Relaxed structures: Pnnm CuSe2(101) on I4/mmm SnF4(001)

2 cells of CuSe2(101) on 5 of SnF4(001), with [11-1] along [120]; the film is strained by +3.7% and +2.9% in the plane and −3.7% along its normal. The learned potential PET-MAD placed the film on the substrate, for up to three pairs of terminations. DFT then relaxed up to 6 Å on each side of the interface, with the rest of the substrate held and the rest of the film rigid, and the same atoms of each slab alone.

The interface (16 Cu, 100 F, 32 Se and 25 Sn atoms), relaxed in r2SCAN+rVV10:
173
Lattice="4.0647 8.1294 0 -8.1294 4.0647 0 0 0 44.8" pbc="T T F"
F -4.076 4.065 6.836
F -0.011 4.065 6.836
F -4.076 8.13 6.836
F -0.011 8.13 6.836
F 4.053 8.13 6.836
F -0.002 2.03 8.698
F -6.101 4.061 8.699
Sn -4.068 4.061 8.713
F -2.037 4.061 8.699
Sn -0.004 4.061 8.713
F 2.028 4.061 8.699
F -4.066 6.095 8.698
F -0.002 6.095 8.698
Sn -4.068 8.126 8.713
F -2.037 8.126 8.699
Sn -0.004 8.126 8.713
F 2.028 8.126 8.699
Sn 4.061 8.126 8.713
F -4.066 10.159 8.698
F -0.002 10.159 8.698
F -0.004 0.003 10.604
F -4.069 4.067 10.604
F -0.004 4.067 10.604
F -4.069 8.132 10.604
F -0.004 8.132 10.604
F -2.034 2.034 10.737
F -6.099 6.099 10.737
F -2.034 6.099 10.737
F 2.03 6.099 10.737
F -2.034 10.163 10.737
F -4.065 2.032 12.628
Sn -2.032 2.032 12.628
F 0 2.032 12.628
F -6.097 4.065 12.628
F -2.032 4.065 12.628
F 2.032 4.065 12.628
Sn -6.097 6.097 12.628
F -4.065 6.097 12.628
Sn -2.032 6.097 12.628
F 0 6.097 12.628
Sn 2.032 6.097 12.628
F -2.032 8.129 12.628
F 2.032 8.129 12.628
F -4.065 10.162 12.628
Sn -2.032 10.162 12.628
F 0 0 14.531
F -2.032 2.032 14.528
F -4.065 4.065 14.531
F 0 4.065 14.531
F -6.097 6.097 14.528
F -2.032 6.097 14.528
F 2.032 6.097 14.528
F -4.065 8.129 14.531
F 0 8.129 14.531
F -2.032 10.162 14.528
Sn 0 0 16.431
F -4.065 2.032 16.431
F 0 2.032 16.431
F -6.097 4.065 16.431
Sn -4.065 4.065 16.431
F -2.032 4.065 16.431
Sn 0 4.065 16.431
F 2.032 4.065 16.431
F -4.065 6.097 16.431
F 0 6.097 16.431
Sn -4.065 8.129 16.431
F -2.032 8.129 16.431
Sn 0 8.129 16.431
F 2.032 8.129 16.431
F -4.065 10.162 16.431
F 0 0 18.331
F -2.032 2.032 18.334
F -4.065 4.065 18.331
F 0 4.065 18.331
F -6.097 6.097 18.334
F -2.032 6.097 18.334
F 2.032 6.097 18.334
F -4.065 8.129 18.331
F 0 8.129 18.331
F -2.032 10.162 18.334
F -4.065 2.032 20.234
Sn -2.032 2.032 20.234
F 0 2.032 20.234
F -6.097 4.065 20.234
F -2.032 4.065 20.234
F 2.032 4.065 20.234
Sn -6.097 6.097 20.234
F -4.065 6.097 20.234
Sn -2.032 6.097 20.234
F 0 6.097 20.234
Sn 2.032 6.097 20.234
F -2.032 8.129 20.234
F 2.032 8.129 20.234
F -4.065 10.162 20.234
Sn -2.032 10.162 20.234
F -2.028 2.035 22.135
F -4.032 4.066 22.142
F -6.101 6.095 22.134
F -2.032 6.103 22.135
F 2.037 6.093 22.136
F -4.073 8.147 22.102
F -2.033 10.168 22.134
F -0.021 4.074 22.182
F 0.05 8.117 22.161
F 4.028 8.126 22.199
Sn -4.054 4.062 24.028
Sn -4.057 8.128 23.986
F -2.036 8.142 24.016
Sn -0.001 8.137 24.047
F -4.025 2.035 24.064
F -0.021 2.044 24.136
Sn -8.124 4.072 24.085
F -6.09 4.062 24.072
Sn 0.015 4.076 24.068
F -4.056 6.087 24.077
F 0.007 6.111 24.134
F -6.081 8.127 24.058
F -2.018 4.09 24.182
F 2.033 8.119 24.226
F -4.072 10.165 24.156
F -4.107 3.995 25.915
F -4.042 8.057 25.872
F -0.161 8.198 25.926
F -8.035 4.131 25.975
F 0.14 4.107 25.95
Se -2.042 3.179 28.031
Se -4.684 6.181 28.091
Se -3.682 9.847 28.217
Se 1.802 7.927 28.256
Cu -8.011 4.065 28.875
Cu -2.69 5.238 28.91
Cu -5.492 8.305 28.883
Cu 0.32 9.822 28.897
Se -0.091 2.44 29.154
Se -5.563 4.258 29.152
Se 0.93 5.976 29.181
Se -1.853 8.761 29.178
Se -3.215 2.145 31.209
Se -2.496 5.733 31.17
Se -5.119 8.155 31.243
Se 3.552 7.692 31.252
Cu -0.613 2.147 31.579
Cu -4.707 4.19 31.587
Cu 1.46 6.163 31.607
Cu -2.498 8.276 31.57
Se -0.633 4.686 32.174
Se -6.051 6.236 32.192
Se 0.026 8.33 32.218
Se -2.717 10.766 32.227
Se -1.185 1.725 33.995
Se -3.87 4.216 34.002
Se 2.228 6.248 34.002
Se -3.217 7.822 33.995
Cu -1.344 4.268 34.603
Cu -5.265 6.342 34.595
Cu 0.832 8.374 34.595
Cu -3.376 10.365 34.603
Se 1.308 4.3 34.931
Se -7.411 4.789 34.933
Se -1.314 6.821 34.933
Se -0.724 10.397 34.931
Se -1.906 3.882 37.048
Se -4.589 6.371 37.047
Se 1.508 8.403 37.047
Se -3.938 9.98 37.048
Cu 0.214 0.431 37.258
Cu -4.231 2.342 37.261
Cu 1.866 4.375 37.261
Cu -1.819 6.528 37.258
Se 0.005 2.847 37.988
Se -5.5 4.397 37.989
Se 0.597 6.429 37.989
Se -2.027 8.944 37.988

The strained slab of Pnnm CuSe2(101) alone (16 Cu and 32 Se atoms), relaxed in r2SCAN+rVV10:
48
Lattice="4.0647 8.1294 0 -8.1294 4.0647 0 0 0 23.04" pbc="T T F"
Se -2.018 3.18 6.56
Se -4.645 6.157 6.594
Se 1.798 7.904 6.723
Se -3.663 9.797 6.657
Cu -8.018 4.008 7.393
Cu -5.435 8.291 7.405
Cu 0.354 9.791 7.424
Cu -2.667 5.227 7.452
Se -0.069 2.402 7.667
Se -5.554 4.232 7.652
Se 0.951 5.947 7.679
Se -1.827 8.735 7.674
Se -3.194 2.127 9.728
Se -2.482 5.721 9.705
Se 3.564 7.675 9.769
Se -5.1 8.145 9.762
Cu -0.584 2.13 10.09
Cu -4.692 4.169 10.093
Cu 1.48 6.144 10.108
Cu -2.474 8.263 10.073
Se -0.612 4.663 10.686
Se -6.031 6.217 10.7
Se 0.047 8.304 10.726
Se -2.697 10.744 10.735
Se -1.16 1.696 12.502
Se -3.845 4.187 12.51
Se 2.252 6.219 12.51
Se -3.193 7.793 12.502
Cu -1.32 4.239 13.111
Cu -5.24 6.313 13.103
Cu 0.857 8.345 13.103
Cu -3.352 10.336 13.111
Se 1.333 4.271 13.439
Se -7.386 4.76 13.44
Se -1.29 6.792 13.44
Se -0.7 10.368 13.439
Se -1.881 3.853 15.555
Se -4.564 6.342 15.554
Se 1.532 8.374 15.554
Se -3.914 9.95 15.555
Cu -4.207 2.313 15.769
Cu 1.891 4.346 15.769
Cu -7.891 4.467 15.765
Cu -1.794 6.499 15.765
Se 0.03 2.818 16.496
Se -5.476 4.368 16.497
Se 0.622 6.4 16.497
Se -2.002 8.915 16.496
